Relaxed structures: P42/nmc HfO2(001) on P4/nmm LaOF(001)

5 cells of HfO2(001) on 4 of LaOF(001), with [120] along [100]; the film is strained by +1.8% and +1.8% in the plane and −0.6% along its normal. The learned potential PET-MAD placed the film on the substrate, for up to three pairs of terminations. DFT then relaxed up to 6 Å on each side of the interface, with the rest of the substrate held and the rest of the film rigid, and the same atoms of each slab alone.

The interface (32 F, 35 Hf, 32 La and 102 O atoms), relaxed in r2SCAN+rVV10:
201
Lattice="8.1174 0 0 0 8.1174 0 0 0 56" pbc="T T F"
F 0.025 4.056 7.534
F 4.084 4.056 7.534
F 0.025 8.115 7.534
F 4.084 8.115 7.534
La 4.057 2.022 8.89
La 8.116 2.022 8.89
La 4.057 6.081 8.89
La 8.116 6.081 8.89
O 2.029 2.029 10.045
O 6.087 2.029 10.045
O 2.029 6.087 10.045
O 6.087 6.087 10.045
O -0.001 0.001 10.285
O 4.058 0.001 10.285
O -0.001 4.059 10.285
O 4.058 4.059 10.285
La 2.024 -0.001 11.424
La 6.082 -0.001 11.424
La 2.024 4.058 11.424
La 6.082 4.058 11.424
F 0 0 13.085
F 4.059 0 13.085
F 2.029 2.029 13.085
F 6.088 2.029 13.085
F 0 4.059 13.085
F 4.059 4.059 13.085
F 2.029 6.088 13.085
F 6.088 6.088 13.085
La 0 2.029 14.729
La 4.059 2.029 14.729
La 0 6.088 14.729
La 4.059 6.088 14.729
O 0 0 15.984
O 4.059 0 15.984
O 2.029 2.029 15.984
O 6.088 2.029 15.984
O 0 4.059 15.984
O 4.059 4.059 15.984
O 2.029 6.088 15.984
O 6.088 6.088 15.984
La 2.029 0 17.238
La 6.088 0 17.238
La 2.029 4.059 17.238
La 6.088 4.059 17.238
F 0 0 18.882
F 4.059 0 18.882
F 2.029 2.029 18.882
F 6.088 2.029 18.882
F 0 4.059 18.882
F 4.059 4.059 18.882
F 2.029 6.088 18.882
F 6.088 6.088 18.882
La 0 2.029 20.526
La 4.059 2.029 20.526
La 0 6.088 20.526
La 4.059 6.088 20.526
O 0 0 21.781
O 4.059 0 21.781
O 2.029 2.029 21.781
O 6.088 2.029 21.781
O 0 4.059 21.781
O 4.059 4.059 21.781
O 2.029 6.088 21.781
O 6.088 6.088 21.781
La 2.029 0 23.035
La 6.088 0 23.035
La 2.029 4.059 23.035
La 6.088 4.059 23.035
F 0 0 24.679
F 4.059 0 24.679
F 2.029 2.029 24.679
F 6.088 2.029 24.679
F 0 4.059 24.679
F 4.059 4.059 24.679
F 2.029 6.088 24.679
F 6.088 6.088 24.679
La 4.057 2.045 26.32
La 8.106 2.018 26.337
La 4.066 6.085 26.304
La 8.108 6.094 26.343
O 4.038 0 27.519
O 6.089 6.075 27.54
O 8.092 0.012 27.607
O 2.038 2.005 27.634
O 6.065 2.061 27.572
O 0.021 4.031 27.569
O 4.055 4.08 27.591
O 2.035 6.101 27.617
La 6.007 0.025 28.814
La 2.05 4.055 28.809
La 6.112 4.082 28.848
La 2.051 8.098 28.827
F 0.178 5.169 30.163
F 5.72 6.266 30.291
O 3.844 0.066 30.504
F 6.472 1.73 30.546
F 4.138 2.997 30.451
O 8.057 7.665 30.872
O 1.316 2.52 31.009
O 2.788 5.458 31.049
O 6.349 4.175 31.356
Hf 7.187 5.998 31.809
Hf 3.653 7.057 32.024
Hf 0.49 1.012 32.087
Hf 5.42 2.688 32.122
Hf 2.03 4.01 32.211
O 2.106 0.048 32.883
O 5.457 6.522 32.868
O 0.426 4.965 32.985
O 6.971 1.659 33.067
O 3.648 3.199 33.098
O 4.51 0.709 33.516
O 7.771 7.325 33.565
O 1.238 2.42 33.701
O 2.849 5.621 33.691
O 5.966 3.824 33.824
Hf 2.871 1.345 34.547
Hf 6.017 7.858 34.539
Hf 1.084 6.275 34.646
Hf 7.602 2.96 34.721
Hf 4.333 4.595 34.724
O 0.306 4.663 35.623
O 5.215 6.279 35.585
O 1.946 7.929 35.573
O 6.753 1.361 35.654
O 3.5 3.003 35.682
O 4.307 0.594 36.158
O 0.967 2.255 36.248
O 2.729 5.463 36.222
O 7.634 7.061 36.17
O 5.942 3.84 36.267
Hf 0.195 0.626 37.212
Hf 5.065 2.249 37.212
Hf 1.818 3.873 37.212
Hf 6.689 5.496 37.212
Hf 3.442 7.12 37.212
O 6.689 1.44 38.23
O 3.443 3.063 38.23
O 0.196 4.687 38.23
O 5.066 6.31 38.23
O 1.819 7.934 38.23
O 4.254 0.629 38.755
O 1.007 2.253 38.755
O 5.877 3.876 38.755
O 2.63 5.5 38.755
O 7.501 7.123 38.755
Hf 2.63 1.438 39.773
Hf 7.5 3.062 39.773
Hf 4.253 4.685 39.773
Hf 1.006 6.309 39.773
Hf 5.876 7.932 39.773
O 6.686 1.44 40.792
O 3.439 3.063 40.792
O 0.192 4.687 40.792
O 5.062 6.311 40.792
O 1.815 7.934 40.792
O 4.252 0.627 41.315
O 1.005 2.251 41.315
O 5.875 3.874 41.315
O 2.628 5.498 41.315
O 7.499 7.121 41.315
Hf 0.195 0.626 42.334
Hf 5.065 2.249 42.334
Hf 1.818 3.873 42.334
Hf 6.689 5.496 42.334
Hf 3.442 7.12 42.334
O 6.694 1.45 43.323
O 3.447 3.073 43.323
O 0.2 4.697 43.323
O 5.071 6.32 43.323
O 1.824 7.944 43.323
O 4.253 0.629 43.953
O 1.006 2.253 43.953
O 5.876 3.876 43.953
O 2.629 5.5 43.953
O 7.499 7.123 43.953
Hf 2.616 1.412 44.927
Hf 7.487 3.036 44.927
Hf 4.24 4.659 44.927
Hf 0.993 6.283 44.927
Hf 5.863 7.906 44.927
O 6.665 1.423 45.872
O 3.418 3.046 45.872
O 0.171 4.67 45.872
O 5.041 6.293 45.872
O 1.794 7.917 45.872
O 4.226 0.611 46.645
O 0.979 2.234 46.645
O 5.849 3.858 46.645
O 2.602 5.481 46.645
O 7.473 7.105 46.645
Hf 0.171 0.608 47.543
Hf 5.041 2.231 47.543
Hf 1.794 3.855 47.543
Hf 6.665 5.478 47.543
Hf 3.418 7.102 47.543
O 6.664 1.42 48.457
O 3.417 3.043 48.457
O 0.17 4.667 48.457
O 5.04 6.29 48.457
O 1.793 7.914 48.457

The strained slab of P42/nmc HfO2(001) alone (35 Hf and 70 O atoms), relaxed in r2SCAN+rVV10:
105
Lattice="8.1174 0 0 0 8.1174 0 0 0 30.72" pbc="T T F"
O 4.785 1.332 6.655
O 1.538 2.956 6.654
O 6.409 4.579 6.654
O 3.161 6.203 6.654
O 8.032 7.826 6.654
Hf 0.751 1.382 7.531
Hf 5.621 3.005 7.531
Hf 2.374 4.629 7.531
Hf 7.245 6.252 7.531
Hf 3.998 7.875 7.531
O 2.256 0.333 8.39
O 7.126 1.956 8.39
O 3.879 3.58 8.389
O 0.632 5.204 8.389
O 5.503 6.827 8.389
O 4.532 0.825 9.347
O 1.285 2.45 9.346
O 6.155 4.073 9.346
O 2.909 5.697 9.346
O 7.779 7.32 9.346
Hf 2.769 1.355 10.26
Hf 7.64 2.978 10.26
Hf 4.393 4.602 10.26
Hf 1.146 6.225 10.26
Hf 6.016 7.849 10.26
O 6.847 1.375 11.205
O 3.6 2.999 11.204
O 0.353 4.622 11.204
O 5.223 6.246 11.205
O 1.976 7.869 11.205
O 4.365 0.565 11.858
O 1.118 2.188 11.858
O 5.989 3.811 11.858
O 2.741 5.435 11.857
O 7.612 7.059 11.858
Hf 0.188 0.625 12.838
Hf 5.058 2.249 12.838
Hf 1.811 3.872 12.838
Hf 6.682 5.496 12.838
Hf 3.435 7.119 12.838
O 6.683 1.439 13.856
O 3.436 3.063 13.856
O 0.189 4.686 13.856
O 5.059 6.31 13.856
O 1.812 7.933 13.856
O 4.247 0.629 14.381
O 1 2.252 14.381
O 5.87 3.876 14.381
O 2.623 5.499 14.381
O 7.494 7.123 14.381
Hf 2.623 1.438 15.399
Hf 7.493 3.061 15.399
Hf 4.246 4.684 15.399
Hf 0.999 6.308 15.399
Hf 5.869 7.931 15.399
O 6.679 1.44 16.418
O 3.432 3.063 16.418
O 0.185 4.686 16.418
O 5.056 6.31 16.418
O 1.808 7.934 16.418
O 4.245 0.627 16.941
O 0.998 2.25 16.941
O 5.868 3.874 16.941
O 2.621 5.497 16.941
O 7.492 7.121 16.941
Hf 0.188 0.625 17.96
Hf 5.058 2.249 17.96
Hf 1.811 3.872 17.96
Hf 6.682 5.496 17.96
Hf 3.435 7.119 17.96
O 6.687 1.449 18.949
O 3.44 3.073 18.949
O 0.193 4.696 18.949
O 5.064 6.32 18.949
O 1.817 7.943 18.949
O 4.245 0.629 19.579
O 0.999 2.252 19.579
O 5.869 3.876 19.579
O 2.622 5.499 19.579
O 7.492 7.123 19.579
Hf 2.61 1.412 20.553
Hf 7.48 3.035 20.553
Hf 4.233 4.659 20.553
Hf 0.986 6.282 20.553
Hf 5.856 7.906 20.553
O 6.658 1.422 21.497
O 3.411 3.046 21.497
O 0.164 4.669 21.497
O 5.034 6.293 21.497
O 1.787 7.916 21.497
O 4.219 0.61 22.271
O 0.972 2.234 22.271
O 5.842 3.857 22.271
O 2.595 5.481 22.271
O 7.466 7.104 22.271
Hf 0.164 0.607 23.169
Hf 5.034 2.231 23.169
Hf 1.787 3.854 23.169
Hf 6.658 5.478 23.169
Hf 3.411 7.101 23.169
O 6.657 1.419 24.083
O 3.41 3.043 24.083
O 0.163 4.666 24.083
O 5.033 6.29 24.083
O 1.786 7.913 24.083
